Relaxed surfaces of NbO2F (Cc)

Miller indices refer to the conventional cell with roughly a = 9.3 Å, b = 5.5 Å, c = 5.6 Å, beta = 124.9°. A slab's termination, or an adsorbate's site, needn't be the most stable one. Unless it was free, the lattice is the bulk crystal's, which may come from another functional.

A (11-1) slab (12 F, 12 Nb and 24 O atoms), relaxed in r2SCAN+rVV10 with the first 20 atoms held:
48
Lattice="5.2459 0 0 -0.3931 10.9115 0 0 0 26.3401" pbc="T T F"
O 5.106 0.761 11.239
O 4.909 6.217 11.239
F 1.365 3.524 11.253
F 1.169 8.98 11.253
O 3.47 2.484 12.76
O 3.274 7.94 12.76
O 2.861 5.223 12.878
O 2.664 10.679 12.878
Nb 4.52 0.911 12.999
Nb 4.323 6.366 12.999
Nb 1.972 3.478 13.242
Nb 1.775 8.934 13.242
O 0.81 2.056 13.542
F 0.27 4.747 13.531
O 0.614 7.512 13.542
F 0.073 10.203 13.531
F 4.112 0.982 15.102
O 2.41 3.675 15.087
F 3.915 6.438 15.102
O 2.213 9.131 15.087
O 2.219 3.653 7.234
O 2.058 9.099 7.359
O 0.222 7.466 8.652
O 0.579 2.014 8.812
O 0.083 4.697 8.84
Nb 1.761 3.666 8.86
Nb 1.425 8.914 8.915
O -0.106 10.192 8.882
O 2.726 5.284 9.412
Nb 4.687 0.78 9.458
F 3.245 2.311 9.472
Nb 4.389 6.125 9.466
F 2.514 10.682 9.509
F 3.021 7.856 9.63
O 0.615 5.28 16.729
Nb 1.779 3.849 16.809
F 0.085 8.051 16.835
Nb 1.688 9.341 16.828
O 0.435 10.663 16.832
O 0.436 2.597 17.069
F 2.978 2.154 17.433
Nb 4.325 6.287 17.419
F 2.641 7.576 17.418
Nb 4.665 0.992 17.513
O 3.026 10.282 17.564
O 3.152 4.807 17.716
O 4.845 6.578 19
O 4.996 0.965 19.168

A (010) slab (8 F, 8 Nb and 16 O atoms), relaxed in r2SCAN+rVV10 with the first 14 atoms held:
32
Lattice="5.5291 0 0 -0.4131 7.4223 0 0 0 28.693" pbc="T T F"
Nb 5.103 7.4 11.832
O 3.513 7.023 12.724
F 1.481 4.009 12.758
F 4.245 4.009 13.251
O 0.749 7.023 13.285
O 2.778 1.815 13.883
Nb 2.338 7.4 14.177
Nb 2.545 3.689 14.516
O 2.571 5.526 14.81
F 4.452 0.297 15.442
O 0.955 3.312 15.407
F 1.687 0.297 15.935
O 3.72 3.312 15.969
Nb 5.31 3.689 16.861
F 2.901 4.226 7.602
Nb 2.532 4.274 9.435
F 0.102 0.345 9.995
O 0.917 3.461 9.962
O 2.525 5.894 9.981
O 3.758 3.32 10.532
O -0.17 5.513 11.333
Nb -0.198 3.656 11.498
O 0.074 1.842 12.172
O -0.133 5.553 16.521
Nb -0.405 7.367 17.195
O 0.036 1.802 17.36
O 3.552 7.031 18.161
O 2.732 2.182 18.712
F -0.105 4.056 18.698
O 0.71 7.172 18.731
Nb 2.739 0.563 19.258
F 3.107 0.515 21.091

A (11-1) slab (20 F, 20 Nb and 40 O atoms), relaxed in r2SCAN+rVV10 with the first 32 atoms held:
80
Lattice="5.2459 0 0 -0.3931 10.9115 0 0 0 34.0371" pbc="T T F"
Nb 1.972 3.478 13.242
Nb 1.775 8.934 13.242
O 0.81 2.056 13.542
F 0.27 4.747 13.531
O 0.614 7.512 13.542
F 0.073 10.203 13.531
F 4.112 0.982 15.102
O 2.41 3.675 15.087
F 3.915 6.438 15.102
O 2.213 9.131 15.087
O 0.774 5.398 16.608
O 0.578 10.854 16.608
O 0.361 2.681 16.726
O 0.164 8.137 16.726
Nb 1.824 3.825 16.848
Nb 1.627 9.28 16.848
Nb 4.718 0.936 17.09
Nb 4.522 6.392 17.09
F 3.016 2.206 17.38
O 3.36 4.97 17.391
F 2.819 7.661 17.38
O 3.163 10.426 17.391
O 5.156 1.133 18.936
O 4.96 6.589 18.936
F 1.415 3.896 18.95
F 1.219 9.352 18.95
O 3.521 2.857 20.457
O 3.324 8.312 20.457
O 3.107 0.14 20.575
O 2.911 5.595 20.575
Nb 4.57 1.283 20.696
Nb 4.374 6.739 20.696
O 2.278 3.649 7.186
O 2.141 9.088 7.358
O 0.317 7.47 8.702
Nb 1.862 3.665 8.822
O 0.7 2.017 8.875
O 0.193 4.701 8.863
Nb 1.524 8.922 8.92
O 0 10.204 8.909
O 2.833 5.272 9.392
Nb 4.794 0.784 9.516
F 3.355 2.321 9.456
Nb 4.49 6.121 9.508
F 2.622 10.677 9.529
F 3.102 7.856 9.663
O 5.18 0.749 11.292
F 1.476 3.55 11.29
O 4.968 6.176 11.286
F 1.227 9.016 11.271
O 3.5 2.477 12.78
O 3.291 7.937 12.77
O 2.865 5.239 12.911
O 2.673 10.691 12.885
Nb 4.504 0.92 13.092
Nb 4.31 6.372 13.073
Nb 2.02 3.859 20.908
Nb 1.831 9.305 20.921
F 0.33 5.074 21.116
O 0.886 2.425 21.211
O 0.699 7.877 21.167
F 0.133 10.555 21.165
F 4.154 6.718 22.699
F 4.243 1.292 22.751
O 2.467 4.133 22.757
O 2.285 9.5 22.767
O 0.935 0.17 24.425
F 0.411 2.941 24.471
Nb 2.022 4.242 24.517
Nb 1.711 9.653 24.502
O 0.777 5.566 24.648
O 0.389 8.393 24.844
Nb 4.655 1.189 25.091
F 2.962 2.465 25.06
F 2.935 7.945 25.07
O 3.387 5.165 25.241
Nb 4.606 6.795 25.296
O 3.091 10.614 25.393
O 5.158 1.506 26.672
O 4.853 6.788 26.963

A (010) slab (12 F, 12 Nb and 24 O atoms), relaxed in r2SCAN+rVV10 with the first 18 atoms held:
48
Lattice="5.5291 0 0 -0.4131 7.4223 0 0 0 34.0608" pbc="T T F"
Nb 2.338 7.4 14.177
Nb 2.545 3.689 14.516
O 2.571 5.526 14.81
F 4.452 0.297 15.442
O 0.955 3.312 15.407
F 1.687 0.297 15.935
O 3.72 3.312 15.969
O -0.193 5.526 16.567
Nb 5.31 3.689 16.861
Nb 5.103 7.4 17.2
O 0.013 1.815 17.494
F 1.481 4.009 18.126
O 3.513 7.023 18.091
F 4.245 4.009 18.619
O 0.749 7.023 18.653
O 2.778 1.815 19.251
Nb 2.338 7.4 19.545
Nb 2.545 3.689 19.884
F 2.92 4.074 7.647
Nb 2.56 4.159 9.479
F 0.041 0.348 10.036
O 0.927 3.382 10.007
O 2.583 5.789 9.994
O 3.782 3.196 10.573
O -0.177 5.434 11.366
Nb -0.173 3.45 11.562
Nb 5.061 7.193 11.817
O 0.1 1.767 12.231
O 3.418 7.045 12.632
F 1.553 3.98 12.728
F 4.25 3.963 13.259
O 0.767 7.028 13.283
O 2.79 1.813 13.902
O 2.584 5.525 20.159
F 4.456 0.252 20.802
O 0.974 3.317 20.778
F 1.759 0.269 21.333
O 3.625 3.334 21.429
O -0.106 5.478 21.83
Nb 5.267 3.482 22.243
Nb -0.38 7.161 22.499
O 0.03 1.723 22.694
O 3.576 6.907 23.487
F -0.166 4.059 24.025
O 2.79 2.077 24.067
O 0.72 7.093 24.054
Nb 2.766 0.448 24.581
F 3.127 0.363 26.414
